Relaxed structures: Ir(001) on BeAl2O4(100) (olivine structure)

The metal film is strained to fit the substrate, and the learned potential PET-MAD placed it. DFT then relaxed the substrate's upper half and the film's two nearest planes, with the rest of the film rigid.

The substrate's slab alone (24 Al, 12 Be and 48 O atoms), relaxed in r2SCAN+rVV10:
84
Lattice="-5.464 0 0 0 -13.2464 0 0 0 26.8591" pbc="T T F"
O -2.651 -9.916 5.5
O -0.084 -9.916 5.5
Al -4.099 -9.101 5.519
O -2.651 -5.5 5.5
O -0.084 -5.501 5.5
Al -4.099 -4.686 5.519
O -2.651 -1.085 5.5
O -0.084 -1.085 5.5
Al -4.099 -0.271 5.519
Be -1.367 -9.162 6.069
Be -1.367 -4.747 6.069
Be -1.367 -0.331 6.069
O -1.367 -12.077 6.333
O -1.367 -7.661 6.333
O -1.367 -3.246 6.333
O -4.099 -12.097 6.449
O -4.099 -7.681 6.449
O -4.099 -3.266 6.449
Al -2.664 -11.068 7.04
Al -0.07 -11.068 7.04
Al -2.664 -6.652 7.04
Al -0.07 -6.652 7.04
Al -2.664 -2.237 7.04
Al -0.07 -2.237 7.04
O -1.367 -9.924 7.7
O -1.367 -5.509 7.7
O -1.367 -1.093 7.7
O -4.099 -10.069 7.851
O -4.099 -5.653 7.851
O -4.099 -1.238 7.851
Be -4.099 -12.945 8.078
Be -4.099 -8.529 8.078
Be -4.099 -4.114 8.078
O -5.369 -12.158 8.639
O -2.829 -12.158 8.639
O -5.369 -7.742 8.639
O -2.829 -7.742 8.639
O -5.369 -3.327 8.639
O -2.829 -3.327 8.639
Al -1.366 -13.223 9.202
Al -1.366 -8.807 9.202
Al -1.366 -4.392 9.202
Al -4.099 -11.02 9.655
Al -4.099 -6.605 9.655
Al -4.099 -2.189 9.655
O -2.637 -9.952 10.2
O -0.097 -9.952 10.2
O -2.637 -5.536 10.2
O -0.097 -5.537 10.2
O -2.637 -1.121 10.2
O -0.097 -1.121 10.2
Be -1.367 -10.739 10.757
Be -1.367 -6.324 10.757
Be -1.367 -1.909 10.757
O -1.367 -12.278 10.988
O -1.367 -7.863 10.988
O -1.367 -3.447 10.988
O -4.099 -12.137 11.142
O -4.099 -7.722 11.142
O -4.099 -3.306 11.142
Al -5.397 -8.864 11.8
Al -2.801 -8.864 11.8
Al -5.397 -4.448 11.8
Al -2.801 -4.448 11.8
Al -5.397 -0.033 11.8
Al -2.801 -0.033 11.8
O -1.367 -9.891 12.392
O -1.367 -5.476 12.392
O -1.367 -1.06 12.392
O -4.099 -9.873 12.506
O -4.099 -5.458 12.506
O -4.099 -1.042 12.506
Be -4.099 -11.373 12.776
Be -4.099 -6.958 12.776
Be -4.099 -2.542 12.776
O -5.383 -12.127 13.341
O -2.815 -12.127 13.341
Al -1.367 -11.313 13.319
O -5.383 -7.712 13.341
O -2.815 -7.712 13.341
Al -1.367 -6.898 13.319
O -5.383 -3.297 13.341
O -2.815 -3.297 13.341
Al -1.367 -2.482 13.319

The strained film alone (40 Ir atoms), relaxed in r2SCAN+rVV10:
40
Lattice="-5.464 0 0 0 -13.2464 0 0 0 26.8591" pbc="T T F"
Ir -3.32 -12.367 15.604
Ir -0.588 -12.367 15.604
Ir -3.32 -9.718 15.604
Ir -0.588 -9.718 15.604
Ir -3.32 -7.069 15.604
Ir -0.588 -7.069 15.604
Ir -3.32 -4.419 15.604
Ir -0.588 -4.419 15.604
Ir -3.32 -1.77 15.604
Ir -0.588 -1.77 15.604
Ir -4.685 -11.043 17.445
Ir -1.953 -11.043 17.445
Ir -4.685 -8.394 17.445
Ir -1.953 -8.394 17.445
Ir -4.685 -5.744 17.445
Ir -1.953 -5.744 17.445
Ir -4.685 -3.095 17.445
Ir -1.953 -3.095 17.445
Ir -4.685 -0.446 17.445
Ir -1.953 -0.446 17.445
Ir -3.319 -12.367 19.392
Ir -0.587 -12.367 19.392
Ir -3.319 -9.717 19.392
Ir -0.587 -9.717 19.392
Ir -3.319 -7.068 19.392
Ir -0.587 -7.068 19.392
Ir -3.319 -4.419 19.392
Ir -0.587 -4.419 19.392
Ir -3.319 -1.77 19.392
Ir -0.587 -1.77 19.392
Ir -4.685 -11.042 21.31
Ir -1.953 -11.042 21.31
Ir -4.685 -8.393 21.31
Ir -1.953 -8.393 21.31
Ir -4.685 -5.744 21.31
Ir -1.953 -5.744 21.31
Ir -4.685 -3.094 21.31
Ir -1.953 -3.094 21.31
Ir -4.685 -0.445 21.31
Ir -1.953 -0.445 21.31
